Relaxed structures: In0.125Al0.875N/Al0.875Ga0.125N on In0.125Al0.875N(0001)

Each layer is strained to the substrate's lattice, and an alloy is one quasirandom cell.

Bulk Al0.875Ga0.125N, strained in its (0001) plane (Al0.875Ga0.125N), relaxed in r2SCAN+rVV10:
{"group": "Cm", "cell": {"a": 10.936, "b": 6.314, "c": 9.92, "beta": 90.0}, "sites": [["Al", "2a", 0.1664, 0, 0.629], ["Al", "2a", 0.1667, 0.5, 0.1274], ["Al", "2a", 0.1668, 0.5, 0.6275], ["Al", "2a", 0.3332, 0.5, 0.8774], ["Al", "2a", 0.3333, 0.5, 0.3775], ["Al", "2a", 0.334, 0, 0.8766], ["Al", "4b", 0.0832, 0.2511, 0.8762], ["Al", "4b", 0.0832, 0.2504, 0.3786], ["Al", "4b", 0.4167, 0.2506, 0.6286], ["Al", "4b", 0.4169, 0.251, 0.1263], ["Ga", "2a", 0.166, 0, 0.1259], ["Ga", "2a", 0.3336, 0, 0.3783], ["N", "2a", 0.163, 0, 0.4372], ["N", "2a", 0.1664, 0, 0.9285], ["N", "2a", 0.1666, 0.5, 0.9353], ["N", "2a", 0.167, 0.5, 0.4354], ["N", "2a", 0.333, 0.5, 0.686], ["N", "2a", 0.3333, 0.5, 0.1848], ["N", "2a", 0.3337, 0, 0.6847], ["N", "2a", 0.3369, 0, 0.1811], ["N", "4b", 0.0814, 0.2555, 0.187], ["N", "4b", 0.0834, 0.251, 0.685], ["N", "4b", 0.4169, 0.2504, 0.9344], ["N", "4b", 0.4184, 0.2561, 0.4376]]}

A superlattice of the two layers (42 Al, 2 Ga, 4 In and 48 N atoms), relaxed in r2SCAN:
96
Lattice="6.314 0 0 -3.157 5.4681 0 0 0 30.0904" pbc="T T T"
N 1.712 0.852 0.576
N 4.601 0.853 0.569
N 3.158 3.642 0.645
N -0.001 3.798 0.616
Al 3.158 1.817 1.245
Al -1.589 4.581 1.216
Al 1.588 4.582 1.212
In -0.002 1.81 1.251
N -1.705 4.648 3.112
N 1.706 4.649 3.11
N 3.157 1.826 3.2
N 0 1.693 3.363
Al 1.588 0.903 3.841
Al 4.726 0.903 3.841
Al 3.157 3.668 3.769
In 0.001 3.701 3.851
N 3.157 3.65 5.702
N 1.59 0.895 5.756
N 4.725 0.895 5.756
N 0 3.645 5.973
Al 3.157 1.829 6.316
Al 0 1.794 6.367
Al -1.602 4.557 6.377
Al 1.602 4.557 6.378
N 3.157 1.838 8.208
N 0 1.808 8.281
N -1.604 4.557 8.258
N 1.604 4.557 8.258
Al 1.603 0.907 8.808
Al 4.711 0.907 8.808
Al 3.157 3.637 8.846
Al 0 3.666 8.792
N 1.716 0.852 10.678
N 4.598 0.852 10.678
N 0 3.793 10.697
N 3.157 3.634 10.753
In 0 1.811 11.348
Al -1.586 4.576 11.309
Al 1.586 4.576 11.309
Al 3.157 1.814 11.356
N -1.705 4.642 13.208
N 1.705 4.642 13.208
N 3.158 1.822 13.304
N 0 1.688 13.461
Al 1.589 0.897 13.937
Al 4.725 0.897 13.937
In 0 3.697 13.949
Al 3.157 3.663 13.872
N 1.593 0.888 15.846
N 3.156 3.643 15.811
N 4.722 0.888 15.85
N 0.001 3.641 16.069
Al 0.001 1.785 16.446
Al 3.156 1.817 16.423
Al -1.599 4.555 16.476
Al 1.598 4.554 16.481
N 0.001 1.794 18.343
N 3.155 1.819 18.326
N -1.598 4.557 18.357
N 1.596 4.555 18.367
Al 1.579 0.905 18.92
Al 4.734 0.909 18.916
Al -0.005 3.633 18.877
Al 3.16 3.634 18.927
N 1.581 0.906 20.817
N 4.732 0.949 20.807
N -0.038 3.62 20.779
N 3.194 3.617 20.809
Al 0.003 1.822 21.377
Al 3.153 1.818 21.393
Ga 1.572 4.548 21.384
Al -1.574 4.552 21.386
N 0.036 1.844 23.273
N 3.122 1.84 23.285
N 1.576 4.516 23.334
N -1.575 4.556 23.293
Al 1.576 0.909 23.869
Ga 4.74 0.918 23.885
Al -0.007 3.64 23.88
Al 3.165 3.643 23.87
N 1.575 0.913 25.771
N 4.74 0.916 25.838
N -0.003 3.642 25.777
N 3.161 3.647 25.761
Al 3.151 1.833 26.339
Al 1.583 4.548 26.343
Al -1.582 4.556 26.339
Al 0.007 1.83 26.371
N 3.153 1.84 28.219
N -1.585 4.556 28.23
N 1.585 4.551 28.233
N 0.004 1.832 28.277
Al 1.603 0.908 28.796
Al 4.711 0.908 28.785
Al 3.157 3.644 28.819
Al 0 3.675 28.815

A superlattice of the two layers (42 Al, 3 Ga, 3 In and 48 N atoms), relaxed in r2SCAN:
96
Lattice="6.314 0 0 -3.157 5.4681 0 0 0 30.0904" pbc="T T T"
N -0.003 1.675 0.611
N -1.706 4.631 0.612
N 3.156 1.822 0.691
N 1.701 4.631 0.674
Al 1.565 0.906 1.268
Al 4.746 0.914 1.281
In -0.011 3.639 1.3
Al 3.162 3.655 1.274
N 1.572 0.914 3.198
N 4.744 0.919 3.206
N 3.162 3.654 3.189
N 0 3.648 3.427
Al 3.158 1.832 3.773
Al -1.599 4.57 3.836
Al 1.603 4.57 3.829
Al 0.002 1.808 3.856
N 3.158 1.84 5.672
N -1.599 4.569 5.722
N 1.603 4.568 5.718
N 0.002 1.817 5.762
Al 1.606 0.914 6.286
Al 4.711 0.913 6.283
Al 3.158 3.645 6.308
Al 0.002 3.678 6.268
N 1.716 0.859 8.158
N 4.6 0.859 8.156
N 3.158 3.64 8.224
N 0.002 3.801 8.174
In 0.001 1.82 8.832
Al 3.159 1.821 8.837
Al -1.585 4.582 8.791
Al 1.588 4.583 8.791
N -1.703 4.644 10.694
N 1.706 4.645 10.694
N 3.159 1.826 10.79
N 0.001 1.692 10.948
Al 1.59 0.9 11.426
Al 4.727 0.9 11.428
In 0.002 3.7 11.444
Al 3.158 3.666 11.364
N 1.593 0.889 13.343
N 4.723 0.889 13.347
N 3.157 3.645 13.308
N 0.001 3.642 13.566
Al 0.002 1.786 13.947
Al 3.157 1.817 13.924
Al -1.597 4.556 13.977
Al 1.599 4.555 13.983
N 0.002 1.794 15.848
N 3.156 1.818 15.832
N -1.596 4.557 15.862
N 1.596 4.555 15.873
Al 1.579 0.904 16.43
Al 4.735 0.909 16.426
Al -0.004 3.632 16.387
Al 3.161 3.634 16.435
N 1.582 0.904 18.332
N 4.732 0.947 18.321
N -0.038 3.618 18.293
N 3.194 3.615 18.321
Al 0.004 1.82 18.896
Al 3.153 1.817 18.909
Al -1.575 4.549 18.903
Ga 1.574 4.545 18.898
N 0.036 1.84 20.796
N 3.121 1.838 20.805
N -1.577 4.551 20.815
N 1.577 4.511 20.854
Al 1.577 0.905 21.392
Ga 4.737 0.913 21.405
Al -0.007 3.638 21.404
Al 3.164 3.64 21.402
N 1.576 0.906 23.294
N -0.003 3.639 23.304
N 3.159 3.642 23.304
N 4.736 0.909 23.362
Al 0.006 1.822 23.887
Al 3.149 1.821 23.876
Al 1.576 4.545 23.884
Al -1.578 4.554 23.876
N 0.005 1.823 25.782
N 3.149 1.82 25.765
N 1.574 4.549 25.785
N -1.577 4.556 25.776
Al 1.582 0.911 26.348
Al 4.729 0.914 26.33
Al 3.158 3.636 26.339
Al -0.005 3.641 26.361
N 1.586 0.914 28.245
N 4.724 0.955 28.222
N 3.19 3.614 28.227
N -0.038 3.623 28.269
Al -0.002 1.797 28.818
Al 3.155 1.82 28.847
Al -1.601 4.569 28.82
Ga 1.595 4.568 28.823
